Crystal record: Mg2AlSi (Amm2)

Mg2AlSi was built from Mg2GaSi (Amm2; itself a constructed crystal) by replacing Ga by Al.

r2SCAN: meta-GGA DFT (our DFT code), gave the structure
PBEsol: plane-wave DFT (our DFT code), relaxed for itself

Computing times, on virtual CPUs of a shared AMD EPYC server
Method | k-points | One run
r2SCAN (our DFT code) | 9×10×10 | 45 s on 1 CPU
PBEsol (our DFT code) | 9×10×10 | 26 s on 1 CPU
r2SCAN+D3(BJ) (our DFT code) | 9×10×10 | 31 s on 1 CPU
r2SCAN-L (VASP) | 9×10×10 | not given
HSE06 (our DFT code) | 7×8×8 | 65 s on 2 CPUs
HISS (our DFT code) | 7×8×8 | 66 s on 2 CPUs
One run is the wall time to compute the 4-atom cell from scratch, at fixed geometry with those k-points, plus any analysis of its bands, orbitals and charges, which differs between methods.

The plasma energy is the unscreened one, from the bands' slopes on the Fermi surface, which was sampled on a fine grid of its own, and not on the k-mesh. It is not the plasmon's energy, which is shifted by transitions between bands. Among metals that have been measured, Drude fits to optical data mostly come within 10% of such values for simple and noble metals. They are up to about 40% lower for transition metals and their compounds, and lower still for strongly correlated ones. The mean over directions is a root mean square. The product ρλ of resistivity and mean free path follows from the Fermi surface alone, which was sampled on a fine grid of its own, and not on the k-mesh. It assumes one mean free path λ for all electrons, and gives neither ρ nor λ by itself. The smaller it is, the less resistivity a thin film's or wire's surfaces add. As a guide to real films it is rough: among metals that have been measured, fits to resistivity against thickness match it for some, and are larger for most, at times tenfold. The mean over directions is a harmonic one.

The crystal is orthorhombic (Amm2). Its primitive cell in extended XYZ format, in Å:
4
Lattice="3.959 0 0 0 2.0718 4.8566 0 -2.0718 4.8566" pbc="T T T"
Mg 0 0 0.012
Mg 1.979 0 7.018
Si 1.979 0 4.288
Al 0 0 2.796

Property | Method and value
Formation energy (eV/atom) | r2SCAN gives −0.008, PBEsol gives −0.014
Volume per atom (Å³) | r2SCAN gives 19.92, PBEsol gives 19.75
Drude plasma energy (mean over directions), in eV | r2SCAN gives 4.88, PBEsol gives 5.09
Resistivity times mean free path, ρλ (mean over directions), in 10⁻¹⁶ Ω m² | r2SCAN gives 20.1, PBEsol gives 16.7

It has no band gap in r2SCAN. It has none in HSE06 or HISS either.

At 0 K, PBEsol finds an imaginary vibration in a supercell of 384 atoms, which may only come from too few k-points, though PBEsol in the program VASP finds no imaginary vibration at the zone centre.